Relaxed crystal structures

Ru4Ga3Ge (Pmmm), relaxed in r2SCAN:
{"group": "Pmmm", "cell": {"a": 3, "b": 4.242, "c": 8.482}, "sites": [["Ru", "1a", 0, 0, 0], ["Ru", "1c", 0, 0, 0.5], ["Ru", "2r", 0, 0.5, 0.258], ["Ga", "1f", 0.5, 0.5, 0], ["Ga", "2s", 0.5, 0, 0.2459], ["Ge", "1h", 0.5, 0.5, 0.5]]}

Pt3Ga5Ge (P3m1), relaxed in r2SCAN:
{"group": "P3m1", "cell": {"a": 4.205, "c": 10.311}, "sites": [["Pt", "1a", 0, 0, 0], ["Pt", "1c", "2/3", "1/3", 0.3315], ["Pt", "1b", "1/3", "2/3", 0.6661], ["Ge", "1c", "2/3", "1/3", 0.0812], ["Ga", "1a", 0, 0, 0.2527], ["Ga", "1b", "1/3", "2/3", 0.4182], ["Ga", "1c", "2/3", "1/3", 0.5801], ["Ga", "1a", 0, 0, 0.7482], ["Ga", "1b", "1/3", "2/3", 0.9146]]}

NiGaGe (R-3m), relaxed in PBEsol:
{"group": "R-3m", "cell": {"a": 3.977, "c": 19.45}, "sites": [["Ni", "6c", 0, 0, 0.2533], ["Ga", "6c", 0, 0, 0.1272], ["Ge", "6c", 0, 0, 0.3779]]}

Ni2ZnGaGe2 (R3m), relaxed in r2SCAN:
{"group": "R3m", "cell": {"a": 3.981, "c": 19.344}, "sites": [["Ni", "3a", 0, 0, 0.2534], ["Ni", "3a", 0, 0, 0.7422], ["Ga", "3a", 0, 0, 0.1266], ["Zn", "3a", 0, 0, 0.8706], ["Ge", "3a", 0, 0, 0.3772], ["Ge", "3a", 0, 0, 0.6165]]}

PdGaGe (F-43m), relaxed in r2SCAN:
{"group": "F-43m", "cell": {"a": 5.953}, "sites": [["Pd", "4a", 0, 0, 0], ["Ga", "4c", 0.25, 0.25, 0.25], ["Ge", "4d", 0.75, 0.75, 0.75]]}

Ni2GaGeSi2 (R3m), relaxed in r2SCAN:
{"group": "R3m", "cell": {"a": 3.894, "c": 19.022}, "sites": [["Ni", "3a", 0, 0, 0], ["Ni", "3a", 0, 0, 0.5026], ["Si", "3a", 0, 0, 0.1242], ["Ga", "3a", 0, 0, 0.3759], ["Si", "3a", 0, 0, 0.6291], ["Ge", "3a", 0, 0, 0.8763]]}

IrGaGe (R-3m), relaxed in PBEsol:
{"group": "R-3m", "cell": {"a": 4.138, "c": 20.656}, "sites": [["Ir", "6c", 0, 0, 0.254], ["Ga", "6c", 0, 0, 0.1294], ["Ge", "6c", 0, 0, 0.377]]}

Ni2ZnGaGe2 (R3m), relaxed in PBEsol:
{"group": "R3m", "cell": {"a": 3.968, "c": 19.317}, "sites": [["Ni", "3a", 0, 0, 0.2534], ["Ni", "3a", 0, 0, 0.7426], ["Ga", "3a", 0, 0, 0.1272], ["Zn", "3a", 0, 0, 0.8706], ["Ge", "3a", 0, 0, 0.377], ["Ge", "3a", 0, 0, 0.6169]]}

NiGaGe (Cmce), relaxed in r2SCAN:
{"group": "Cmce", "cell": {"a": 10.857, "b": 5.644, "c": 5.637}, "sites": [["Ni", "8d", 0.1134, 0, 0], ["Ga", "8e", 0.25, 0.2533, 0.25], ["Ge", "8f", 0, 0.3429, 0.1569]]}

NiGaGe (R-3m), relaxed in r2SCAN:
{"group": "R-3m", "cell": {"a": 3.989, "c": 38.892}, "sites": [["Ni", "6c", 0, 0, 0.3739], ["Ni", "6c", 0, 0, 0.124], ["Ga", "6c", 0, 0, 0.0623], ["Ga", "6c", 0, 0, 0.1871], ["Ge", "6c", 0, 0, 0.3116], ["Ge", "6c", 0, 0, 0.4376]]}
